Relaxed structures: P63/mmc Re(10-10) on P-1 Te3SeO8(001)

5 cells of Re(10-10) on 2 of Te3SeO8(001), with [2-423] along [1-10]; the film is strained by +4.3% and −2.4% in the plane and −0.2% along its normal. The learned potential PET-MAD placed the film on the substrate, for up to three pairs of terminations. DFT then relaxed up to 6 Å on each side of the interface, with the rest of the substrate held and the rest of the film rigid, and the same atoms of each slab alone.

The interface (O64Re50Se8Te24), relaxed in r2SCAN+rVV10:
146
Lattice="-2.4453 6.4616 0 -9.6398 0 0 0 0 48" pbc="T T F"
O -7.841 0.984 7.422
O -3.021 0.984 7.422
Se -6.609 2.131 7.692
Se -1.789 2.131 7.692
O -7.493 3.495 8.25
O -2.673 3.495 8.25
O -9.727 5.043 8.822
O -4.908 5.043 8.822
Te -11.321 6.082 8.78
Te -6.501 6.082 8.78
O -5.839 1.571 9.094
O -1.019 1.571 9.094
Te -8.739 3.761 10.07
Te -3.919 3.761 10.07
O -8.356 0.805 10.214
O -3.537 0.805 10.214
O -7.457 5.164 10.33
O -2.637 5.164 10.33
Te -6.816 1.002 11.424
Te -1.996 1.002 11.424
O -7.302 2.853 11.472
O -2.482 2.853 11.472
O -9.599 4.709 11.642
O -4.779 4.709 11.642
O -7.947 0.482 12.893
O -3.127 0.482 12.893
O -10.221 2.311 13.015
O -5.401 2.311 13.015
Te -10.727 4.142 13.094
Te -5.907 4.142 13.094
O -5.282 0.017 14.181
O -0.463 0.017 14.181
O -9.19 4.356 14.281
O -4.37 4.356 14.281
Te -8.82 1.391 14.449
Te -4 1.391 14.449
O -6.88 3.561 15.406
O -2.06 3.561 15.406
O -7.823 0.091 15.655
O -3.003 0.091 15.655
Te -8.672 5.529 15.706
Te -3.853 5.529 15.706
O -10.065 1.631 16.29
O -5.245 1.631 16.29
Se -6.143 3.005 16.841
Se -1.323 3.005 16.841
O -9.713 4.161 17.085
O -4.894 4.161 17.085
O -7.649 5.749 18.594
O -2.829 5.749 18.594
Se -8.774 0.443 18.838
Se -3.954 0.443 18.838
O -9.671 1.817 19.389
O -4.852 1.817 19.389
O -7.094 3.357 20.024
O -2.274 3.357 20.024
Te -8.69 4.381 19.973
Te -3.87 4.381 19.973
O -10.482 6.348 20.273
O -5.662 6.348 20.273
Te -6.097 2.057 21.229
Te -1.277 2.057 21.229
O -8.172 5.554 21.398
O -3.353 5.554 21.398
O -9.634 3.431 21.498
O -4.814 3.431 21.498
Te -11.455 5.767 22.584
Te -6.635 5.767 22.584
O -9.515 1.137 22.663
O -4.696 1.137 22.663
O -6.97 2.966 22.786
O -2.15 2.966 22.786
O -7.766 5.226 24.077
O -2.945 5.251 24.095
O -7.693 0.458 24.173
O -2.881 0.48 24.228
Te -8.148 2.298 24.197
Te -3.309 2.323 24.246
O -6.511 2.45 25.259
O -1.682 2.484 25.349
O -9.825 4.711 25.63
O -5.026 4.659 25.593
Te -8.37 5.946 25.742
Te -3.592 5.918 25.77
O -9.04 2.14 26.511
O -4.242 2.174 26.467
Te -10.468 3.323 26.814
Te -5.759 3.302 26.761
O -7.351 4.8 26.797
O -2.547 4.82 26.835
O -4.861 5.002 28.607
O -9.05 6.052 28.58
Se -4.282 1.178 28.978
Se -9.473 0.459 29.093
O -2.731 2.246 29.325
O -8.532 3.244 29.869
Re -4.908 4.857 30.315
Re -9.208 6.161 30.288
Re -5.791 2.277 30.594
Re -1.611 1.109 30.664
Re -10.191 3.686 30.827
Re -8.357 1.584 31.117
Re -2.282 5.542 31.194
Re -4.143 0.272 31.32
Re -3.292 3.012 31.292
Re -7.427 4.227 31.29
Re -6.291 0.997 32.839
Re -0.992 2.257 32.87
Re -5.381 3.592 32.901
Re -9.689 4.912 32.922
Re -4.398 6.142 32.88
Re -8.973 0.352 33.584
Re -3.638 1.64 33.62
Re -8.026 2.914 33.616
Re -2.69 4.219 33.663
Re -7.094 5.514 33.705
Re -1.489 0.996 35.236
Re -5.822 2.283 35.212
Re -10.164 3.577 35.245
Re -4.862 4.865 35.24
Re -9.241 6.188 35.272
Re -4.14 0.35 36.029
Re -8.485 1.642 36.029
Re -3.19 2.934 36.029
Re -7.535 4.227 36.029
Re -2.24 5.519 36.029
Re -6.317 0.997 37.612
Re -1.022 2.289 37.612
Re -5.367 3.582 37.612
Re -9.712 4.874 37.612
Re -4.417 6.166 37.612
Re -8.958 0.354 38.428
Re -3.663 1.646 38.428
Re -8.008 2.938 38.428
Re -2.713 4.231 38.428
Re -7.058 5.523 38.428
Re -1.492 1.004 39.998
Re -5.836 2.297 39.998
Re -10.181 3.589 39.998
Re -4.887 4.881 39.998
Re -9.232 6.173 39.998
Re -4.145 0.348 40.631
Re -8.49 1.64 40.631
Re -3.195 2.933 40.631
Re -7.54 4.225 40.631
Re -2.245 5.517 40.631

The strained slab of P63/mmc Re(10-10) alone (Re50), relaxed in r2SCAN+rVV10:
50
Lattice="-2.4453 6.4616 0 -9.6398 0 0 0 0 23.04" pbc="T T F"
Re -1.535 0.994 6.527
Re -5.88 2.287 6.527
Re -10.225 3.579 6.527
Re -4.93 4.871 6.527
Re -9.275 6.163 6.527
Re -4.181 0.351 7.169
Re -8.525 1.644 7.169
Re -3.231 2.936 7.169
Re -7.576 4.229 7.169
Re -2.281 5.521 7.169
Re -6.353 0.998 8.746
Re -1.058 2.29 8.746
Re -5.404 3.583 8.746
Re -9.748 4.875 8.746
Re -4.454 6.167 8.746
Re -9.002 0.351 9.522
Re -3.707 1.643 9.522
Re -8.053 2.936 9.522
Re -2.758 4.228 9.521
Re -7.103 5.52 9.522
Re -1.532 0.995 11.127
Re -5.877 2.288 11.127
Re -10.223 3.58 11.127
Re -4.928 4.872 11.127
Re -9.273 6.165 11.127
Re -4.179 0.349 11.916
Re -8.524 1.641 11.916
Re -3.229 2.933 11.916
Re -7.574 4.226 11.916
Re -2.28 5.518 11.916
Re -6.356 0.996 13.499
Re -1.061 2.288 13.499
Re -5.406 3.581 13.499
Re -9.751 4.873 13.499
Re -4.456 6.165 13.499
Re -8.997 0.353 14.315
Re -3.702 1.645 14.315
Re -8.047 2.937 14.315
Re -2.753 4.23 14.315
Re -7.098 5.522 14.315
Re -1.531 1.003 15.886
Re -5.876 2.296 15.886
Re -10.221 3.588 15.886
Re -4.926 4.88 15.886
Re -9.271 6.172 15.886
Re -4.184 0.347 16.519
Re -8.529 1.639 16.519
Re -3.235 2.932 16.519
Re -7.579 4.224 16.519
Re -2.285 5.516 16.519
